Relaxed point defects in TiSn7O16 (Pmmm)

Each is one defect in a periodic cell, named by the atoms that it adds and removes. Nearby atoms may have rearranged, and its site needn't be the most stable one. Unless it was free, the lattice is the bulk crystal's, which may come from another functional.

Sn in place of one O atom (O63Sn29Ti4, charge +4), loosely relaxed in r2SCAN+rVV10:
96
Lattice="-6.6795 -6.6863 6.3432 6.6795 -6.6863 6.3432 -6.6795 6.6863 6.3432" pbc="T T T"
O 0.027 -1.25 1.455
O -2.007 -0.032 3.144
O -1.32 -3.365 3.21
O 1.278 -3.278 3.154
Sn 3.321 -3.327 3.181
Sn 0.043 -0.047 3.204
O 3.286 -4.685 4.727
O -3.353 2.013 4.708
O -3.418 -4.666 4.765
Sn 0.003 -3.355 4.784
O -3.325 -2.064 4.764
O 0.001 -1.29 4.84
Sn -3.281 -0.041 4.777
O -1.995 -6.651 6.343
O 4.539 -6.626 6.343
O -5.399 -3.355 6.342
O -1.317 -3.397 6.343
O 1.313 -3.355 6.343
Sn 3.326 -3.422 6.343
Sn -3.346 -3.344 6.343
O -4.641 0.012 6.343
Ti -6.643 0.05 6.343
O -1.962 0.06 6.343
Sn -3.218 3.14 6.342
O -5.354 3.473 6.342
O 0 -1.289 7.846
O -6.704 -1.249 7.821
O -0.027 -7.954 7.861
O 0.005 -5.427 7.883
O -3.418 -4.666 7.92
Sn 0.004 -3.354 7.902
O -3.326 -2.065 7.922
Sn -3.281 -0.042 7.909
O -6.613 1.283 7.861
Sn 3.252 -6.72 7.972
Sn -3.103 -6.633 8.022
O -6.614 -5.342 7.984
O 3.284 -4.684 7.959
Sn -6.661 -3.246 7.961
O -3.353 2.013 7.977
Sn -6.77 3.295 7.966
O -8.635 -0.015 9.415
O -1.31 -9.986 9.488
O 1.305 -9.954 9.503
O -4.575 -6.768 9.49
Sn 0.054 -6.693 9.527
O -1.32 -3.364 9.476
O -7.989 -3.302 9.539
O -5.375 -3.27 9.525
Sn -3.352 -3.338 9.52
O 1.277 -3.274 9.533
Sn 3.32 -3.326 9.505
O -4.635 -0.065 9.455
Sn -6.627 -0.009 9.502
O -2.007 -0.031 9.542
Sn 0.043 -0.047 9.481
O 2.046 -6.751 9.574
O -1.955 -6.7 9.615
Sn -9.784 0.053 11.007
Sn 0.019 -9.93 11.067
O -3.231 -8.761 11.143
O -3.347 -4.662 11.083
Sn -6.647 -3.353 11.107
Sn -0.091 -3.389 11.064
O -3.295 -2.049 11.119
Sn -3.429 -0.035 11.056
O -6.674 1.258 11.146
O -0.023 -7.933 11.208
Sn -3.336 -6.705 11.152
O -6.631 -5.423 11.152
O 0.068 -5.402 11.168
O -10.115 -2.018 11.21
O -6.704 -1.269 11.168
O 0.023 -1.242 11.237
Ti -0.526 -12.605 12.683
O -1.251 -10.491 12.686
Ti -6.651 -6.676 12.686
O -4.681 -6.718 12.686
O -1.968 -6.633 12.686
O -7.938 -3.361 12.686
Sn -3.347 -3.38 12.686
O -1.302 -3.375 12.686
O -5.361 -3.325 12.686
Sn -11.826 -1.165 12.688
Ti -6.617 -0.016 12.686
O -4.703 -0.029 12.686
O -3.231 -8.76 14.229
Sn -3.336 -6.705 14.221
O -6.632 -5.422 14.22
O -10.116 -2.018 14.162
O -3.348 -4.662 14.289
Sn -6.647 -3.352 14.264
O -3.296 -2.049 14.253
O -4.576 -6.769 15.881
Sn -3.351 -3.338 15.851
O -6.616 -5.338 17.384

Sn in place of one O atom (O63Sn29Ti4, charge +6), loosely relaxed in r2SCAN+rVV10:
96
Lattice="-6.6795 -6.6863 6.3432 6.6795 -6.6863 6.3432 -6.6795 6.6863 6.3432" pbc="T T T"
O -0.095 -1.209 1.532
O 1.249 -3.198 3.149
Sn -3.381 -3.331 3.219
Sn 3.264 -3.342 3.175
O -2.031 0.1 3.169
Sn -0.02 -0.142 3.27
Sn 0.079 -3.517 4.745
Sn -3.486 0.108 4.716
O -3.493 -4.704 4.794
O 3.304 -4.643 4.763
O -3.352 -1.974 4.807
O -3.508 2.078 4.754
O -0.282 -1.398 4.97
O 4.695 -6.571 6.343
Sn -4.746 -4.739 6.344
O -1.244 -3.715 6.343
O 1.328 -3.302 6.343
Sn -2.055 -1.968 6.344
O -4.743 0.031 6.343
O -2.093 0.051 6.343
Sn -3.379 3.337 6.343
O -5.438 3.454 6.343
O -6.361 -5.186 7.655
O -0.283 -1.399 7.715
O -6.678 -1.279 7.838
O -0.066 -8.012 7.867
Sn 3.313 -6.697 7.918
O 0.079 -5.513 7.87
O -3.492 -4.704 7.893
O 3.302 -4.643 7.924
Sn 0.08 -3.518 7.94
O -3.353 -1.974 7.879
O -6.664 1.26 7.886
O -3.508 2.078 7.932
Sn -6.742 3.316 7.922
Sn -3.229 -6.797 7.965
Sn -3.487 0.108 7.969
Sn -6.946 -3.234 8.074
Sn -0.02 -0.144 9.414
O 1.234 -9.954 9.548
O -4.67 -6.818 9.531
Sn -0.001 -6.734 9.509
O 2.002 -6.724 9.471
O -2.013 -6.646 9.543
O -1.324 -3.404 9.466
O -5.446 -3.268 9.483
Sn -3.381 -3.331 9.468
Sn 3.264 -3.341 9.511
O 1.249 -3.197 9.538
O -8.693 0.041 9.488
Sn -6.681 -0.047 9.52
O -2.031 0.099 9.517
O -8.069 -3.501 9.647
O -4.677 -0.037 9.559
O -8.004 3.281 9.562
Sn -0.267 -9.92 10.956
O -3.203 -8.729 11.095
Sn -3.321 -6.673 11.109
O 0.015 -5.426 11.143
O -3.423 -4.644 11.07
Sn -6.678 -3.364 11.143
Sn -0.063 -3.371 11.107
O -9.981 -2.08 11.103
O -3.293 -2.043 11.08
Sn -9.909 -0.11 11.065
Sn -3.366 -0.011 11.111
O 0.002 -7.965 11.192
O -6.603 -5.475 11.155
O -6.746 -1.325 11.162
O -0.094 -1.209 11.154
O -6.6 1.173 11.159
O 0.32 -11.871 11.378
Sn -3.345 -10.021 12.687
O -1.265 -10.023 12.687
O -4.686 -6.801 12.686
O -2.006 -6.617 12.687
Ti -0.028 -6.583 12.686
Ti -6.513 -6.549 12.686
O -8.009 -3.504 12.687
O -5.377 -3.385 12.686
Sn -3.358 -3.347 12.687
O -1.337 -3.342 12.686
O -11.306 -0.062 12.687
Ti -6.66 -0.099 12.686
O -4.67 -0.087 12.686
Ti -0.171 -0.141 12.686
O -8.653 -0.018 12.687
O -6.604 -5.475 14.217
Sn -6.677 -3.365 14.23
O -3.204 -8.729 14.278
Sn -3.322 -6.673 14.264
O -3.425 -4.644 14.303
O -9.983 -2.08 14.269
O -3.294 -2.043 14.293
O -8.069 -3.501 15.725
O -4.671 -6.819 15.842

Sn in place of one O atom (O63Sn29Ti4, charge -2), loosely relaxed in r2SCAN+rVV10:
96
Lattice="-6.6795 -6.6863 6.3432 6.6795 -6.6863 6.3432 -6.6795 6.6863 6.3432" pbc="T T T"
O 0.038 -1.281 1.525
O -1.294 -3.275 3.171
O -2.102 -0.056 3.171
Sn -0.098 -0.08 3.17
O -3.268 -4.661 4.731
O -3.355 -2.043 4.739
O 3.385 -4.676 4.753
Sn -0.005 -3.322 4.762
O 0.039 -1.28 4.816
Sn -3.337 -0.01 4.803
O -3.305 2.027 4.782
O -5.353 -3.336 6.224
O 1.976 -6.648 6.341
Sn -3.331 -3.358 6.32
O 1.32 -3.386 6.31
Sn 3.329 -3.357 6.333
O -1.287 -3.242 6.331
O -4.703 0.038 6.345
Ti 0.006 -6.703 6.366
O -4.665 -6.637 6.379
O -2.061 -0.17 6.398
Ti -0.031 0.017 6.363
O -5.359 3.3 6.376
Sn -3.35 3.33 6.353
O -7.057 -5.404 7.468
O -0.014 -5.384 7.85
O -3.014 -4.726 7.769
Sn -6.789 -3.214 7.826
O 0.048 -7.936 7.876
Sn -3.216 -6.735 7.881
Sn 3.343 -6.696 7.883
O 3.373 -4.659 7.905
Sn 0.045 -3.335 7.888
O -3.404 -2.072 7.922
O 0.055 -1.314 7.928
O -6.63 -1.158 7.868
Sn -3.376 -0.036 7.924
O -6.726 1.329 7.867
O -3.294 2.011 7.933
Sn -6.685 3.363 7.924
O -1.305 -9.969 9.515
O -4.439 -6.74 9.515
O -1.934 -6.746 9.515
Sn 0.058 -6.64 9.515
O 2.06 -6.638 9.514
Sn -5.338 -4.575 9.516
O 1.305 -3.474 9.515
Sn -3.114 -3.351 9.514
O -1.174 -3.297 9.515
Sn 3.294 -3.345 9.515
O -8.117 -3.124 9.515
O -8.746 -0.051 9.515
O -2.079 -0.1 9.515
O -4.679 0.041 9.514
Sn -0.028 -0.041 9.515
Sn -6.722 0.102 9.515
Sn -10.013 3.339 9.514
O -5.38 3.305 9.514
Sn -3.346 3.316 9.515
Sn 0.007 -10.044 11.077
O -3.374 -8.758 11.09
Sn -3.216 -6.736 11.149
Sn 0.046 -3.335 11.142
O -3.405 -2.072 11.106
O -10.155 -2.048 11.125
O 0.055 -1.313 11.104
Sn -10.06 -0.012 11.116
Sn -3.378 -0.037 11.104
O 0.05 -7.936 11.154
O -0.013 -5.385 11.18
Sn -6.789 -3.211 11.203
O -6.63 -1.156 11.163
O -6.726 1.33 11.162
O -3.019 -4.727 11.26
O -7.052 -5.4 11.567
O -1.347 -9.851 12.599
O -2.062 -0.169 12.63
O -8.638 -0.133 12.62
Ti 0.006 -6.703 12.664
O -4.665 -6.64 12.651
Sn -3.332 -3.358 12.709
O -1.288 -3.245 12.698
Ti -0.032 0.018 12.666
O -1.959 -6.818 12.753
O -5.353 -3.333 12.806
O -8.026 -3.164 12.774
O -3.475 -8.735 14.249
Sn -3.38 -6.699 14.257
O -6.743 -5.418 14.281
O -3.27 -4.661 14.298
Sn -6.673 -3.359 14.296
O -10.053 -2.071 14.283
O -3.354 -2.043 14.289
O -4.656 -6.645 15.858
O -5.369 -3.352 15.858
O -6.742 -5.418 17.435

Sn in place of one O atom (O63Sn29Ti4, charge +3, atomic moments summing to 0.8 μB), loosely relaxed in r2SCAN+rVV10:
96
Lattice="-6.6795 -6.6863 6.3432 6.6795 -6.6863 6.3432 -6.6795 6.6863 6.3432" pbc="T T T"
O 0.054 -1.367 1.686
O -2.041 -0.033 3.167
Sn -3.296 3.283 3.158
O -3.355 -2.076 4.745
O -3.384 -4.697 4.788
O 3.564 -4.723 4.836
Sn 0.015 -3.361 4.781
O 0.031 -1.298 4.836
Sn -3.308 -0.033 4.785
O -3.338 2.021 4.772
O -5.368 -3.367 6.343
O -1.299 -3.358 6.343
O 1.328 -3.412 6.342
Sn -3.321 -3.348 6.343
Ti -6.658 0.027 6.343
O -4.66 -0.022 6.343
O -1.969 -0.037 6.343
Ti 0.013 -0.029 6.343
O -5.361 3.648 6.342
O -0.018 -5.432 7.844
O 0.03 -1.298 7.849
O -6.625 1.273 7.84
O 0.018 -7.96 7.869
O -3.385 -4.696 7.897
O 3.561 -4.722 7.851
Sn 0.015 -3.361 7.904
O -3.356 -2.077 7.94
O -6.654 -1.224 7.866
Sn -3.308 -0.033 7.901
O -3.339 2.02 7.913
Sn 3.252 -6.773 7.957
Sn -3.196 -6.705 7.994
O -6.736 -5.308 7.967
Sn -6.575 -3.212 7.99
Sn -6.69 3.279 7.973
O -1.261 -9.969 9.497
O -4.618 -6.677 9.507
Sn 0.025 -6.66 9.503
O 2.034 -6.666 9.549
O 1.339 -3.464 9.474
Sn -3.309 -3.397 9.512
O -1.285 -3.42 9.475
O -7.941 -3.285 9.531
O -8.665 -0.005 9.45
Sn -6.654 0.026 9.525
O -4.645 0.021 9.48
O -2.041 -0.032 9.519
Sn -9.989 3.29 9.517
Sn -3.295 3.282 9.528
Sn -6.678 -6.686 9.558
O -1.986 -6.691 9.578
O -5.334 -3.337 9.561
O -5.34 3.221 9.555
O -7.964 3.268 9.553
Sn 0.105 -9.897 11.038
O 0.052 -1.366 11
Sn -9.874 -0.019 11.034
O -3.307 -8.758 11.092
Sn -3.341 -6.705 11.135
O -3.291 -4.678 11.107
Sn -6.648 -3.355 11.126
Sn -0.012 -3.407 11.056
O -10.034 -2.052 11.093
O -3.316 -2.091 11.088
Sn -3.427 -0.087 11.072
O 0.026 -7.91 11.163
O -6.67 -5.42 11.18
O 0.056 -5.413 11.188
O -6.661 -1.273 11.16
O -6.697 1.254 11.184
Ti -1.005 -12.144 12.684
O -1.235 -10.126 12.686
Sn -3.361 -9.996 12.686
O -4.675 -6.727 12.686
O -1.968 -6.725 12.686
Sn -9.959 -3.376 12.686
Sn -3.3 -3.377 12.686
O -7.957 -3.328 12.686
O -5.336 -3.349 12.686
O -1.255 -3.343 12.686
Sn -12.321 -0.764 12.686
O -2.099 -0.209 12.687
O -8.689 -0.042 12.686
Ti -6.656 -0.033 12.686
O -4.701 -0.017 12.686
Sn -3.341 -6.705 14.236
O -6.671 -5.421 14.192
Sn -6.647 -3.355 14.246
O -3.308 -8.757 14.281
O -3.292 -4.678 14.265
O -10.035 -2.052 14.28
O -3.317 -2.09 14.284
Sn -6.678 -6.686 15.814
O -5.333 -3.337 15.811
O -4.618 -6.677 15.865
O -6.737 -5.307 17.402

Sn in place of one O atom (O63Sn29Ti4, charge +5, atomic moments summing to 0.8 μB), loosely relaxed in r2SCAN+rVV10:
96
Lattice="-6.6795 -6.6863 6.3432 6.6795 -6.6863 6.3432 -6.6795 6.6863 6.3432" pbc="T T T"
O -0.088 -1.258 1.528
O 1.268 -3.235 3.142
Sn -3.362 -3.336 3.221
Sn 3.285 -3.324 3.176
Sn -0.024 -0.055 3.199
O -2.047 0.096 3.168
Sn 0.093 -3.498 4.739
Sn -3.485 0.112 4.716
O -3.482 -4.703 4.775
O 3.297 -4.645 4.755
O -3.322 -1.966 4.802
O -3.473 2.086 4.751
O -0.279 -1.377 4.957
O -4.654 -6.63 6.343
O 4.679 -6.616 6.343
Sn -4.745 -4.568 6.343
O -1.232 -3.698 6.343
O 1.334 -3.297 6.343
Sn 3.342 -3.348 6.343
Sn -2.028 -1.94 6.343
O -4.741 0.029 6.343
O -2.094 0.073 6.343
Sn -3.372 3.348 6.343
O -5.427 3.423 6.343
O -0.279 -1.378 7.729
O -6.493 -5.323 7.767
O -6.693 -1.298 7.839
O -0.055 -8.006 7.863
Sn 3.306 -6.7 7.917
O 0.075 -5.504 7.871
O -3.483 -4.703 7.912
O 3.296 -4.645 7.931
Sn 0.094 -3.498 7.948
O -3.322 -1.966 7.884
O -6.665 1.245 7.883
O -3.473 2.086 7.935
Sn -6.733 3.305 7.922
Sn -3.263 -6.764 7.956
Sn -6.89 -3.28 8.045
Sn -3.484 0.112 7.97
O 1.251 -9.977 9.546
O -4.673 -6.821 9.536
O -2.022 -6.66 9.532
Sn -0.013 -6.739 9.511
O 1.994 -6.733 9.476
O -1.312 -3.424 9.468
O -5.428 -3.29 9.484
Sn -3.362 -3.336 9.466
Sn 3.286 -3.324 9.511
O 1.268 -3.235 9.544
Sn -6.692 -0.053 9.519
Sn -0.024 -0.057 9.486
O -8.702 0.027 9.498
O -2.047 0.097 9.519
O -8.047 -3.453 9.623
O -4.686 -0.047 9.553
O -7.992 3.262 9.561
Sn -0.212 -9.966 10.985
O -3.222 -8.728 11.107
Sn -3.322 -6.677 11.104
O 0.015 -5.441 11.146
O -3.417 -4.649 11.072
Sn -6.675 -3.355 11.139
Sn -0.054 -3.382 11.107
O -9.999 -2.057 11.111
O -3.295 -2.05 11.078
Sn -9.942 -0.078 11.074
Sn -3.373 -0.014 11.112
O -0.012 -7.984 11.191
O -6.613 -5.46 11.155
O -6.734 -1.319 11.166
O -0.087 -1.257 11.158
O -6.603 1.183 11.158
O -1.269 -10.075 12.687
O -4.685 -6.785 12.686
O -2.01 -6.625 12.686
Ti -0.033 -6.619 12.686
Ti -6.511 -6.55 12.686
O -8.005 -3.478 12.686
O -5.374 -3.378 12.686
Sn -3.353 -3.353 12.686
O -1.334 -3.371 12.686
Ti -0.169 -0.159 12.686
Ti -6.677 -0.076 12.686
O -4.678 -0.08 12.686
O -8.663 -0.019 12.687
O -6.613 -5.46 14.217
Sn -6.675 -3.356 14.234
O -3.223 -8.728 14.266
Sn -3.322 -6.677 14.269
O -3.418 -4.649 14.301
O -10 -2.057 14.262
O -3.296 -2.05 14.295
O -8.048 -3.453 15.749
O -4.673 -6.821 15.837
O -6.491 -5.322 17.608

Sn in place of one O atom (O63Sn29Ti4, charge -1, atomic moments summing to 0.9 μB), loosely relaxed in r2SCAN+rVV10:
96
Lattice="-6.6795 -6.6863 6.3432 6.6795 -6.6863 6.3432 -6.6795 6.6863 6.3432" pbc="T T T"
O 0.02 -1.299 1.507
Sn -3.339 -3.343 3.172
O -1.3 -3.271 3.172
O -2.129 -0.065 3.171
Sn -0.146 -0.128 3.167
Sn -3.333 3.336 3.173
O -3.271 -4.661 4.735
O 3.389 -4.656 4.748
O -3.354 -2.043 4.746
Sn -0.017 -3.342 4.768
O 0.019 -1.294 4.834
Sn -3.348 -0.009 4.805
O -3.281 2.031 4.78
O -5.353 -3.341 6.211
O 1.976 -6.626 6.339
Sn -3.337 -3.36 6.317
O 1.324 -3.386 6.309
Sn 3.333 -3.348 6.335
O -4.703 0.057 6.348
Ti 0.018 -6.7 6.363
O -4.659 -6.65 6.375
O -1.299 -3.303 6.359
O -2.057 -0.155 6.392
Ti -0.026 0.012 6.367
O -5.356 3.298 6.377
Sn -3.348 3.336 6.352
O -7.025 -5.398 7.466
Sn -6.75 -3.248 7.798
O 0.047 -7.938 7.87
Sn -3.205 -6.733 7.873
Sn 3.332 -6.694 7.881
O -0.018 -5.39 7.854
O -3.193 -4.69 7.867
O 3.398 -4.654 7.909
Sn 0.07 -3.341 7.897
O -3.426 -2.045 7.899
O 0.051 -1.319 7.923
O -6.63 -1.191 7.865
Sn -3.369 -0.004 7.921
O -6.716 1.31 7.874
O -3.292 2.029 7.939
Sn -6.695 3.342 7.919
O -1.315 -9.958 9.513
O -4.44 -6.657 9.514
O -1.942 -6.742 9.514
Sn 0.055 -6.649 9.514
O 2.053 -6.635 9.514
Sn -5.302 -4.652 9.509
O 1.337 -3.463 9.515
O -1.175 -3.324 9.514
O -8.027 -3.177 9.521
Sn -3.112 -3.218 9.52
O -8.74 -0.054 9.515
O -2.08 -0.132 9.514
O -4.671 0.032 9.514
Sn -0.024 -0.046 9.514
Sn -6.717 0.07 9.515
O -5.391 3.32 9.516
Sn -3.357 3.333 9.515
Sn -0.003 -10.048 11.069
O -3.386 -8.741 11.089
Sn 0.069 -3.343 11.133
O -10.105 -2.05 11.114
O -3.424 -2.042 11.136
O 0.05 -1.321 11.104
Sn -10.056 -0.01 11.111
Sn -3.37 -0.002 11.108
O 0.046 -7.938 11.158
Sn -3.204 -6.73 11.155
O -0.017 -5.391 11.175
O -3.173 -4.69 11.169
Sn -6.756 -3.247 11.23
O -6.626 -1.194 11.163
O -6.715 1.31 11.156
O -7.016 -5.384 11.568
O -1.344 -9.854 12.598
O -2.06 -0.156 12.636
O -8.637 -0.073 12.625
O -1.958 -6.762 12.749
O -4.658 -6.65 12.654
Ti 0.017 -6.703 12.666
Sn -3.335 -3.36 12.715
O -1.297 -3.301 12.673
Ti -0.027 0.01 12.659
O -5.355 -3.339 12.809
O -8.025 -3.165 12.777
O -3.424 -8.736 14.261
Sn -3.376 -6.697 14.261
O -6.747 -5.423 14.283
O -3.274 -4.661 14.297
Sn -6.681 -3.361 14.301
O -10.068 -2.056 14.284
O -3.357 -2.042 14.285
O -4.654 -6.653 15.858
O -5.373 -3.352 15.857
O -6.748 -5.424 17.432

One O vacancy (O143Sn63Ti9, charge +2), loosely relaxed in r2SCAN+rVV10:
215
Lattice="0 -6.6863 12.6865 -13.3591 0 6.3432 -6.6795 -13.3726 0" pbc="T T T"
O -6.601 -12.124 1.46
O -6.677 -7.96 1.522
Sn -6.672 -10.023 1.572
Sn -3.34 -6.689 1.575
O -3.332 -4.642 1.586
O -3.343 -2.026 1.582
O -8.689 -13.372 3.123
O -11.311 -13.374 3.221
Sn -6.637 -13.374 3.158
O -7.968 -10.067 3.162
Sn -10.017 -10.034 3.172
O -5.384 -10.047 3.17
O -8.712 -6.681 3.174
Sn -6.678 -6.684 3.171
O -4.644 -6.69 3.17
O -7.983 -3.304 3.176
O -5.387 -3.317 3.172
Sn -3.338 -3.34 3.169
O -1.29 -3.307 3.16
Sn -6.641 0 3.154
O -10.01 -4.627 4.747
O -6.657 -14.639 4.809
Sn -9.942 -13.374 4.766
O -13.404 -12.116 4.832
O -6.655 -12.11 4.81
O -10.009 -11.343 4.757
Sn -13.359 -10.03 4.769
Sn -6.678 -10.034 4.77
O -10.018 -8.729 4.753
O -3.338 -8.726 4.762
O -13.356 -7.966 4.829
O -6.682 -7.961 4.819
Sn -10.015 -6.683 4.77
Sn -3.348 -6.685 4.772
O -6.679 -5.406 4.821
O -3.341 -4.642 4.752
Sn -6.68 -3.342 4.766
O -10.079 -1.995 4.774
O -3.327 -2.032 4.757
O -6.724 -1.257 4.83
O -15.492 -13.372 6.34
Ti -13.242 -13.372 6.345
O -11.342 -13.375 6.341
O -8.647 -13.375 6.346
O -14.673 -10.058 6.346
O -12.053 -10.059 6.342
Sn -16.695 -10.025 6.349
Sn -10.016 -10.026 6.34
O -7.985 -10.046 6.341
O -5.367 -10.03 6.344
Ti -13.362 -6.689 6.344
O -11.368 -6.673 6.333
O -8.679 -6.674 6.337
Ti -6.677 -6.688 6.336
O -4.685 -6.681 6.344
O -1.991 -6.681 6.337
O -12.042 -3.352 6.342
Sn -10.014 -3.351 6.34
O -14.667 -3.297 6.344
O -7.993 -3.312 6.341
O -5.372 -3.312 6.341
Sn -3.337 -3.347 6.342
O -1.306 -3.339 6.343
Ti -6.655 -13.374 6.355
Sn -3.336 -10.023 6.353
O -15.353 -6.701 6.352
O -6.695 -7.958 7.848
O -13.281 -1.248 7.802
Sn -6.68 -16.72 7.919
O -10.008 -15.407 7.926
O -13.39 -14.628 7.86
O -6.673 -14.65 7.868
Sn -9.962 -13.372 7.927
O -13.39 -12.118 7.861
O -6.67 -12.104 7.864
O -16.751 -11.378 7.916
O -10.017 -11.339 7.923
Sn -13.358 -10.03 7.919
Sn -6.676 -10.03 7.917
O -16.692 -8.744 7.939
O -10.029 -8.726 7.924
O -3.329 -8.72 7.937
O -13.361 -7.965 7.86
Sn -10.031 -6.683 7.897
Sn -3.324 -6.684 7.905
O -13.37 -5.412 7.859
O -6.694 -5.404 7.851
O -10.017 -4.628 7.93
O -3.337 -4.645 7.931
Sn -13.353 -3.348 7.912
Sn -6.678 -3.342 7.916
O -10.073 -1.995 7.91
Sn -16.498 -13.373 8.063
O -12.065 -16.7 9.51
Sn -10.016 -16.712 9.515
O -7.968 -16.744 9.526
O -17.945 -13.373 9.513
Sn -13.284 -13.374 9.545
O -11.277 -13.378 9.511
O -8.685 -13.375 9.529
Sn -6.655 -13.373 9.524
O -4.626 -13.38 9.528
O -14.661 -10.065 9.511
Sn -16.704 -10.031 9.528
O -12.068 -10.046 9.512
Sn -10.018 -10.031 9.509
O -7.973 -10.031 9.51
O -5.381 -10.025 9.514
Sn -3.336 -10.029 9.52
O -15.402 -6.689 9.515
Sn -13.37 -6.687 9.51
O -11.336 -6.675 9.495
O -8.732 -6.678 9.495
Sn -6.708 -6.685 9.493
O -4.674 -6.682 9.465
O -2.037 -6.681 9.543
O -12.065 -3.328 9.508
Sn -10.027 -3.342 9.519
O -7.983 -3.308 9.507
O -15.311 -13.373 9.632
O -10.03 -18.025 11.1
Sn -13.361 -16.713 11.111
Sn -6.673 -16.707 11.119
O -16.701 -15.406 11.101
O -10.002 -15.413 11.101
Sn -9.989 -13.372 11.13
O -16.699 -11.338 11.11
O -10.014 -11.335 11.095
O -3.325 -11.332 11.104
Sn -13.358 -10.033 11.114
Sn -6.68 -10.028 11.108
O -10.025 -8.724 11.09
O -3.346 -8.713 11.103
Sn -10.034 -6.685 11.085
Sn -3.446 -6.683 11.069
O -6.682 -5.411 11.148
O -10.022 -4.645 11.096
Sn -13.359 -3.339 11.11
O -6.609 -18.808 11.225
O -13.324 -14.648 11.183
O -6.672 -14.647 11.175
Sn -16.694 -13.372 11.179
O -13.322 -12.099 11.185
O -6.667 -12.099 11.173
O -13.37 -7.962 11.161
O -6.679 -7.952 11.151
O -13.37 -5.409 11.161
O -7.987 -16.759 12.689
O -18.73 -16.717 12.686
Sn -16.7 -16.715 12.686
O -14.67 -16.72 12.687
O -12.052 -16.722 12.686
Sn -10.027 -16.711 12.687
O -5.362 -16.708 12.689
O -18.034 -13.375 12.721
O -15.334 -13.377 12.714
Ti -13.335 -13.373 12.704
O -11.347 -13.377 12.692
O -8.658 -13.372 12.699
Ti -6.669 -13.365 12.691
O -4.676 -13.382 12.691
O -14.665 -10.029 12.689
O -12.05 -10.016 12.689
Sn -10.021 -10.031 12.677
O -7.989 -10.019 12.683
O -5.373 -10.024 12.684
Sn -3.346 -10.031 12.686
Ti -13.373 -6.686 12.675
O -11.384 -6.683 12.651
O -8.684 -6.684 12.657
Ti -6.712 -6.685 12.668
O -4.711 -6.683 12.68
O -2.095 -6.683 12.676
Ti -0.297 -6.685 12.685
O -13.336 -18.787 14.197
O -13.347 -14.651 14.22
O -13.346 -12.096 14.218
O -6.674 -12.092 14.211
O -6.655 -7.954 14.194
O -13.35 -7.95 14.219
Sn -10.051 -6.687 14.194
O -13.35 -5.419 14.219
O -16.708 -18.027 14.27
O -10.025 -18.031 14.269
Sn -13.361 -16.719 14.262
O -16.695 -15.415 14.277
O -10.012 -15.417 14.277
Sn -16.674 -13.372 14.284
Sn -10.01 -13.372 14.262
O -16.685 -11.332 14.281
O -10.017 -11.329 14.27
Sn -13.357 -10.024 14.262
Sn -6.683 -10.024 14.258
O -10.027 -8.718 14.265
Sn -3.426 -6.685 14.28
O -8.661 -6.686 15.74
Sn -10.027 -10.025 15.845
O -14.663 -16.752 15.866
O -18.745 -16.732 15.864
Sn -16.707 -16.72 15.853
O -12.066 -16.741 15.862
O -15.381 -13.381 15.877
Sn -13.348 -13.375 15.867
O -11.315 -13.366 15.863
O -14.646 -9.997 15.87
O -12.064 -10.01 15.864
Sn -13.345 -6.684 15.868
O -11.29 -6.686 15.863
Sn -9.843 -6.687 17.314
O -16.691 -15.433 17.443
O -16.759 -18.064 17.465
Sn -16.688 -13.377 17.47
O -13.366 -12.099 17.517
Sn -13.354 -10.034 17.46
O -13.289 -7.933 17.567
